Relaxed structures from a DFT study of CH3NCH adsorbed on Hf/N-terminated HfN(100)

They can include metastable forms and reference structures, such as a clean host or a free molecule. Learned potentials proposed many of the starting structures, and made any amorphous part.

A slab (C2H4Hf40N41), relaxed in rev-vdW-DF2 with the first 40 atoms held:
87
Lattice="10.1277 0 0 0 10.1277 0 0 0 25" pbc="T T F"
N 0.01 0 6
Hf 5.074 0 6
N 3.048 1.013 6
Hf 8.112 1.013 6
Hf 1.023 2.026 6
N 6.087 2.026 6
Hf 4.061 3.038 6
N 9.125 3.038 6
N 2.035 4.051 6
Hf 7.099 4.051 6
Hf 0.01 5.064 6
N 5.074 5.064 6
Hf 3.048 6.077 6
N 8.112 6.077 6
N 1.023 7.089 6
Hf 6.087 7.089 6
N 4.061 8.102 6
Hf 9.125 8.102 6
Hf 2.035 9.115 6
N 7.099 9.115 6
Hf 0.01 0 8.265
N 5.074 0 8.265
Hf 3.048 1.013 8.265
N 8.112 1.013 8.265
N 1.023 2.026 8.265
Hf 6.087 2.026 8.265
N 4.061 3.038 8.265
Hf 9.125 3.038 8.265
Hf 2.035 4.051 8.265
N 7.099 4.051 8.265
N 0.01 5.064 8.265
Hf 5.074 5.064 8.265
N 3.048 6.077 8.265
Hf 8.112 6.077 8.265
Hf 1.023 7.089 8.265
N 6.087 7.089 8.265
Hf 4.061 8.102 8.265
N 9.125 8.102 8.265
N 2.035 9.115 8.265
Hf 7.099 9.115 8.265
Hf 8.138 1.026 10.524
Hf 0.994 2.022 10.523
Hf 4.062 3.044 10.524
Hf 7.118 4.042 10.535
Hf 10.124 5.047 10.534
Hf 3.047 6.084 10.528
Hf 6.085 7.082 10.525
Hf 9.137 8.118 10.535
Hf 2.019 9.123 10.536
Hf 5.075 10.123 10.524
N 0.008 0.005 10.566
N 3.041 1.019 10.56
N 6.093 2.021 10.565
N 9.126 3.036 10.572
N 2.03 4.046 10.567
N 5.078 5.061 10.555
N 8.115 6.08 10.566
N 1.019 7.085 10.563
N 4.058 8.105 10.551
N 7.105 9.12 10.56
Hf 3.054 1.01 12.706
N 8.073 0.991 12.732
N 1.067 2.032 12.732
Hf 6.079 2.028 12.714
Hf 2.042 4.056 12.716
Hf 5.072 5.066 12.71
Hf 8.11 6.076 12.72
Hf 1.024 7.093 12.718
Hf 4.061 8.102 12.709
Hf 7.094 9.112 12.706
N 5.078 0 12.849
N 4.058 3.039 12.85
N 6.086 7.086 12.85
Hf 0.005 0.016 12.858
Hf 9.129 3.023 12.904
N 7.096 4.054 12.857
N 0.012 5.072 12.854
N 3.045 6.08 12.854
N 9.119 8.1 12.862
N 2.039 9.12 12.865
N 9.864 0.816 14.985
C 9.448 2.063 15.013
H 9.311 2.463 16.046
C 10.114 0.066 16.215
H 9.485 9.288 16.241
H 1.038 9.861 16.249
H 9.901 0.677 17.108

A slab (C2H4Hf40N41), relaxed in rev-vdW-DF2 with the first 40 atoms held:
87
Lattice="10.1277 0 0 0 10.1277 0 0 0 25" pbc="T T F"
N 0.01 0 6
Hf 5.074 0 6
N 3.048 1.013 6
Hf 8.112 1.013 6
Hf 1.023 2.026 6
N 6.087 2.026 6
Hf 4.061 3.038 6
N 9.125 3.038 6
N 2.035 4.051 6
Hf 7.099 4.051 6
Hf 0.01 5.064 6
N 5.074 5.064 6
Hf 3.048 6.077 6
N 8.112 6.077 6
N 1.023 7.089 6
Hf 6.087 7.089 6
N 4.061 8.102 6
Hf 9.125 8.102 6
Hf 2.035 9.115 6
N 7.099 9.115 6
Hf 0.01 0 8.265
N 5.074 0 8.265
Hf 3.048 1.013 8.265
N 8.112 1.013 8.265
N 1.023 2.026 8.265
Hf 6.087 2.026 8.265
N 4.061 3.038 8.265
Hf 9.125 3.038 8.265
Hf 2.035 4.051 8.265
N 7.099 4.051 8.265
N 0.01 5.064 8.265
Hf 5.074 5.064 8.265
N 3.048 6.077 8.265
Hf 8.112 6.077 8.265
Hf 1.023 7.089 8.265
N 6.087 7.089 8.265
Hf 4.061 8.102 8.265
N 9.125 8.102 8.265
N 2.035 9.115 8.265
Hf 7.099 9.115 8.265
Hf 8.104 1.006 10.523
Hf 1.01 2.04 10.537
Hf 4.045 3.026 10.514
N 2.038 4.071 10.546
Hf 7.118 4.071 10.527
Hf 0.002 5.078 10.545
N 5.068 5.05 10.549
Hf 3.056 6.104 10.526
Hf 6.079 7.106 10.458
Hf 9.102 8.1 10.539
Hf 2.067 9.103 10.532
Hf 5.086 10.084 10.536
N 3.049 1.002 10.559
N 6.08 2.027 10.571
N 9.116 3.042 10.56
N 8.111 6.081 10.621
N 1.021 7.097 10.584
N 4.065 8.098 10.611
N 7.104 9.117 10.607
N 0.018 10.126 10.579
N 6.037 6.959 12.533
Hf 0.004 0.027 12.717
Hf 3.034 1.028 12.706
Hf 6.085 2.029 12.71
Hf 9.135 3.074 12.718
Hf 2.029 4.037 12.696
Hf 5.044 5.027 12.686
Hf 1.056 7.094 12.731
N 5.035 0.077 12.769
N 4.061 3.031 12.846
N 3.064 6.084 12.843
N 9.215 8.127 12.788
N 2.061 9.113 12.833
N 8.1 1.004 12.853
N 1.011 2.031 12.872
N 7.093 4.073 12.855
N 10.118 5.096 12.858
Hf 8.027 6.179 12.903
Hf 7.094 9.078 12.885
Hf 4.245 8.089 12.999
N 7.123 7.52 14.661
C 5.837 8.139 14.682
H 9.046 7.62 15.543
H 5.777 8.85 15.538
C 7.992 7.826 15.802
H 7.915 8.885 16.122
H 7.731 7.196 16.671
